Relaxed structures from a DFT study of the bcc Mo(110) / 3 atomic planes of Ta-terminated rock-salt TaN(111) / bcc W(110) junction

They can include metastable forms and reference structures, such as a clean host or a free molecule. Learned potentials proposed many of the starting structures, and made any amorphous part.

The stack (Mo30N5Ta10W30), relaxed in r2SCAN under constraints:
75
Lattice="5.4452 0 0 -2.7226 7.7269 0 0 0 39" pbc="T T F"
Mo 0.908 1.288 6.5
Mo 3.63 1.288 6.5
Mo 0 3.863 6.5
Mo 2.723 3.863 6.5
Mo -0.908 6.439 6.5
Mo 1.815 6.439 6.5
Mo 0 0 8.729
Mo 2.723 0 8.729
Mo -0.908 2.576 8.729
Mo 1.815 2.576 8.729
Mo -1.815 5.151 8.729
Mo 0.908 5.151 8.729
Mo 0.91 1.286 10.967
Mo 3.632 1.287 10.956
Mo 0.003 3.862 10.967
Mo 2.726 3.866 10.963
Mo -0.91 6.439 10.961
Mo 1.813 6.441 10.97
Mo 2.716 0.002 13.193
Mo 5.439 0.004 13.181
Mo -0.905 2.572 13.187
Mo 1.84 2.562 13.176
Mo 0.9 5.161 13.183
Mo 3.625 5.152 13.2
Mo 0.954 1.29 15.421
Mo 3.614 1.29 15.44
Mo 0.049 3.767 15.379
Mo 2.802 3.958 15.421
Mo -0.98 6.425 15.457
Mo 1.717 6.474 15.452
Ta -0.327 1.42 17.84
Ta 2.357 2.885 17.781
Ta -0.335 4.584 17.809
Ta -0.227 7.598 17.789
Ta 2.521 5.974 17.899
N 4.197 2.942 19.024
N 1.478 4.464 19.025
N 1.473 1.487 19.078
N 1.602 7.537 19.079
N -1.147 6.027 19.179
Ta 3.262 1.281 20.265
Ta 3.312 4.455 20.316
Ta -1.994 7.627 20.251
Ta 0.492 3.052 20.365
Ta 0.693 6.003 20.411
W 0.891 1.923 22.727
W -0.912 4.577 22.735
W 1.764 4.565 22.743
W 2.613 7.103 22.724
W -0.102 7.195 22.714
W 3.607 2.076 22.752
W 1.761 0.705 24.993
W 4.48 0.707 25.002
W -0.036 3.293 25.005
W 2.677 3.288 25
W -1.867 5.862 25.003
W 0.85 5.858 24.994
W 0.857 1.998 27.242
W 3.58 1.998 27.237
W -0.959 4.575 27.241
W 1.765 4.574 27.244
W -0.053 7.15 27.244
W 2.669 7.149 27.236
W 1.764 0.71 29.496
W 4.487 0.71 29.496
W -0.051 3.286 29.496
W 2.672 3.286 29.496
W -1.866 5.862 29.496
W 0.857 5.862 29.496
W 0.857 1.998 31.748
W 3.579 1.998 31.748
W -0.958 4.574 31.748
W 1.764 4.574 31.748
W -0.051 7.149 31.748
W 2.672 7.149 31.748

The stack (Mo30N5Ta10W30), relaxed in r2SCAN under constraints:
75
Lattice="5.4452 0 0 -2.7226 7.7269 0 0 0 39" pbc="T T F"
Mo 0.908 1.288 6.5
Mo 3.63 1.288 6.5
Mo 0 3.863 6.5
Mo 2.723 3.863 6.5
Mo -0.908 6.439 6.5
Mo 1.815 6.439 6.5
Mo 0 0 8.729
Mo 2.723 0 8.729
Mo -0.908 2.576 8.729
Mo 1.815 2.576 8.729
Mo -1.815 5.151 8.729
Mo 0.908 5.151 8.729
Mo 0.91 1.287 10.956
Mo 3.633 1.286 10.972
Mo 0.002 3.865 10.965
Mo 2.723 3.862 10.965
Mo -0.91 6.441 10.968
Mo 1.813 6.439 10.961
Mo 2.718 0.003 13.178
Mo -0.883 2.561 13.176
Mo 1.815 2.57 13.194
Mo 0.901 5.156 13.194
Mo 3.616 5.166 13.179
Mo -2.719 7.725 13.199
Mo 3.696 1.278 15.434
Mo 2.719 3.752 15.376
Mo 0.026 3.975 15.406
Mo 1.778 6.443 15.443
Mo 0.935 1.3 15.457
Mo -0.993 6.446 15.455
Ta -0.037 2.98 17.827
Ta 2.743 4.735 17.775
Ta 2.701 7.693 17.777
Ta 2.63 1.539 17.876
Ta 0.031 6.108 17.876
N 1.749 3.083 19.04
N -0.952 4.57 19.043
N 4.437 1.602 19.078
N -0.868 7.639 19.068
N 1.843 6.105 19.164
Ta 1.003 7.722 20.249
Ta 0.795 1.375 20.274
Ta 0.867 4.566 20.313
Ta 3.483 3.166 20.37
Ta -1.755 6.112 20.416
W 3.901 2.044 22.729
W -0.679 4.685 22.748
W 2.088 4.697 22.74
W 0.164 7.227 22.721
W -2.549 7.311 22.717
W 1.168 2.192 22.755
W 2.039 0.825 25.004
W 4.764 0.823 24.995
W 0.236 3.406 25.003
W 2.967 3.411 25.007
W -1.592 5.976 24.997
W 1.136 5.98 25.006
W 1.139 2.116 27.24
W 3.862 2.116 27.245
W -0.676 4.692 27.247
W 2.045 4.694 27.243
W -2.494 7.268 27.247
W 0.228 7.267 27.239
W 2.046 0.829 29.499
W 4.769 0.829 29.499
W 0.231 3.404 29.499
W 2.954 3.404 29.499
W -1.584 5.98 29.499
W 1.139 5.98 29.499
W 1.139 2.117 31.751
W 3.862 2.117 31.751
W -0.676 4.692 31.751
W 2.046 4.692 31.751
W -2.491 7.268 31.751
W 0.231 7.268 31.751

The stack (Mo30N5Ta10W30), relaxed in r2SCAN under constraints:
75
Lattice="5.4452 0 0 -2.7226 7.7269 0 0 0 39" pbc="T T F"
Mo 0.908 1.288 6.5
Mo 3.63 1.288 6.5
Mo 0 3.863 6.5
Mo 2.723 3.863 6.5
Mo -0.908 6.439 6.5
Mo 1.815 6.439 6.5
Mo 0 0 8.729
Mo 2.723 0 8.729
Mo -0.908 2.576 8.729
Mo 1.815 2.576 8.729
Mo -1.815 5.151 8.729
Mo 0.908 5.151 8.729
Mo 0.907 1.288 10.966
Mo 3.631 1.29 10.96
Mo -0.002 3.862 10.958
Mo 2.719 3.865 10.969
Mo -0.907 6.436 10.961
Mo 1.816 6.438 10.958
Mo 1.803 2.583 13.181
Mo 4.533 2.583 13.2
Mo 3.63 5.147 13.176
Mo 0.904 5.152 13.189
Mo -2.72 7.725 13.18
Mo 0.016 7.712 13.169
Mo 0.931 1.186 15.38
Mo 3.675 1.375 15.42
Mo -0.849 6.444 15.415
Mo 1.808 6.433 15.406
Mo -0.062 3.826 15.455
Mo 2.646 3.906 15.46
Ta 0.772 5.021 17.737
Ta 3.338 0.273 17.777
Ta -2.054 6.543 17.822
Ta 0.653 1.991 17.855
Ta 3.505 3.429 17.905
N 4.356 1.729 19.048
N 1.603 0.389 19.067
N 1.578 3.493 19.091
N -1.126 5.067 19.085
N 1.589 6.558 19.071
Ta -0.339 3.427 20.239
Ta 2.599 1.996 20.261
Ta -0.204 6.563 20.327
Ta 5.314 0.267 20.365
Ta 2.394 5.032 20.415
W 4.869 1.396 22.72
W 3.163 3.853 22.71
W 0.45 3.95 22.713
W -1.474 6.476 22.742
W 1.295 6.484 22.748
W 2.153 1.252 22.755
W 0.365 0.031 25.005
W 3.097 0.038 25.001
W 1.293 2.616 24.998
W 4.013 2.619 24.988
W -0.524 5.187 25.001
W 2.203 5.191 24.995
W 2.195 1.326 27.237
W 4.918 1.327 27.242
W 0.382 3.902 27.235
W 3.104 3.901 27.243
W -1.434 6.475 27.241
W 1.287 6.476 27.243
W 0.381 0.039 29.497
W 3.104 0.039 29.497
W 1.289 2.614 29.497
W 4.011 2.614 29.497
W -0.526 5.19 29.497
W 2.196 5.19 29.497
W 2.196 1.326 31.749
W 4.919 1.326 31.749
W 0.381 3.902 31.749
W 3.104 3.902 31.749
W -1.434 6.478 31.749
W 1.289 6.478 31.749

One of the parted halves (Mo30), relaxed in r2SCAN with the first 12 atoms held:
30
Lattice="5.4452 0 0 -2.7226 7.7269 0 0 0 39" pbc="T T F"
Mo 0.908 1.288 6.5
Mo 3.63 1.288 6.5
Mo 0 3.863 6.5
Mo 2.723 3.863 6.5
Mo -0.908 6.439 6.5
Mo 1.815 6.439 6.5
Mo 0 0 8.729
Mo 2.723 0 8.729
Mo -0.908 2.576 8.729
Mo 1.815 2.576 8.729
Mo -1.815 5.151 8.729
Mo 0.908 5.151 8.729
Mo 0.908 1.288 10.959
Mo 3.63 1.288 10.959
Mo 0 3.864 10.959
Mo 2.723 3.864 10.959
Mo -0.907 6.44 10.959
Mo 1.815 6.439 10.959
Mo 0.001 0.001 13.202
Mo 2.723 0.001 13.201
Mo -0.907 2.576 13.202
Mo 1.815 2.576 13.201
Mo -1.815 5.152 13.202
Mo 0.908 5.152 13.202
Mo 0.908 1.289 15.323
Mo 3.631 1.289 15.321
Mo 0.001 3.864 15.322
Mo 2.723 3.865 15.322
Mo -0.906 6.44 15.321
Mo 1.817 6.441 15.323

One of the parted halves (N5Ta10W30), relaxed in r2SCAN with the first 12 atoms held:
45
Lattice="5.4452 0 0 -2.7226 7.7269 0 0 0 39" pbc="T T F"
W 0.381 0.039 29.497
W 3.104 0.039 29.497
W 1.289 2.614 29.497
W 4.011 2.614 29.497
W -0.526 5.19 29.497
W 2.196 5.19 29.497
W 2.196 1.326 31.749
W 4.919 1.326 31.749
W 0.381 3.902 31.749
W 3.104 3.902 31.749
W -1.434 6.478 31.749
W 1.289 6.478 31.749
Ta 3.434 0.393 17.889
Ta 0.719 1.926 17.876
Ta 3.403 3.516 17.929
Ta 0.722 5.017 17.881
Ta -2.03 6.542 17.887
N 1.641 0.421 19.081
N 4.415 1.793 19.061
N 1.515 3.504 19.127
N -1.087 5.089 19.14
N 1.636 6.578 19.067
Ta -0.337 3.432 20.245
Ta 2.612 2.043 20.251
Ta -0.176 6.604 20.311
Ta -0.085 0.28 20.385
Ta 2.454 5.054 20.411
W 2.145 1.26 22.747
W 4.866 1.395 22.733
W 3.164 3.85 22.712
W 0.452 3.956 22.728
W -1.475 6.475 22.733
W 1.297 6.489 22.744
W 0.367 0.035 25.005
W 3.095 0.039 24.998
W 1.294 2.618 25
W 4.015 2.62 24.996
W -0.524 5.19 24.999
W 2.205 5.197 24.997
W 2.196 1.327 27.239
W 4.917 1.328 27.243
W 0.384 3.905 27.237
W 3.106 3.902 27.244
W -1.433 6.477 27.242
W 1.288 6.478 27.244

One of the parted halves (Mo30N5Ta10), relaxed in r2SCAN with the first 12 atoms held:
45
Lattice="5.4452 0 0 -2.7226 7.7269 0 0 0 39" pbc="T T F"
Mo 0.908 1.288 6.5
Mo 3.63 1.288 6.5
Mo 0 3.863 6.5
Mo 2.723 3.863 6.5
Mo -0.908 6.439 6.5
Mo 1.815 6.439 6.5
Mo 0 0 8.729
Mo 2.723 0 8.729
Mo -0.908 2.576 8.729
Mo 1.815 2.576 8.729
Mo -1.815 5.151 8.729
Mo 0.908 5.151 8.729
Mo 0.909 1.287 10.966
Mo 3.634 1.29 10.962
Mo -0.003 3.861 10.961
Mo 2.719 3.867 10.968
Mo -0.906 6.438 10.96
Mo 1.815 6.439 10.96
Mo 0.013 -0.001 13.185
Mo -0.908 2.583 13.194
Mo 1.808 2.583 13.183
Mo -1.813 5.151 13.182
Mo 0.898 5.162 13.186
Mo 0.017 7.72 13.177
Mo 0.966 1.21 15.41
Mo 3.695 1.364 15.417
Mo 2.646 3.926 15.424
Mo -0.851 6.449 15.429
Mo 1.803 6.443 15.412
Mo -0.064 3.819 15.453
Ta 0.658 5.025 17.742
Ta 3.22 0.273 17.761
Ta -2.141 6.582 17.837
Ta 0.525 2.013 17.888
Ta 3.44 3.423 17.895
N 1.594 3.484 19.025
N -1.23 5.063 19.009
N 1.489 0.399 19.06
N 4.16 1.793 19.072
N 1.481 6.562 19.07
Ta 5.13 0.377 20.243
Ta -0.284 3.497 20.212
Ta 2.405 1.911 20.261
Ta 2.394 5.003 20.255
Ta -0.3 6.529 20.253

One of the parted halves (W30), relaxed in r2SCAN with the first 12 atoms held:
30
Lattice="5.4452 0 0 -2.7226 7.7269 0 0 0 39" pbc="T T F"
W 0.381 0.039 29.497
W 3.104 0.039 29.497
W 1.289 2.614 29.497
W 4.011 2.614 29.497
W -0.526 5.19 29.497
W 2.196 5.19 29.497
W 2.196 1.326 31.749
W 4.919 1.326 31.749
W 0.381 3.902 31.749
W 3.104 3.902 31.749
W -1.434 6.478 31.749
W 1.289 6.478 31.749
W 2.194 1.328 22.815
W 4.917 1.327 22.815
W 0.379 3.902 22.815
W 3.102 3.903 22.815
W -1.435 6.479 22.815
W 1.288 6.478 22.815
W 0.38 0.039 24.988
W 3.103 0.039 24.988
W 1.287 2.615 24.988
W 4.01 2.615 24.988
W -0.528 5.19 24.988
W 2.195 5.19 24.988
W 2.196 1.327 27.243
W 4.918 1.327 27.243
W 0.38 3.902 27.243
W 3.103 3.902 27.243
W -1.435 6.478 27.243
W 1.288 6.478 27.243
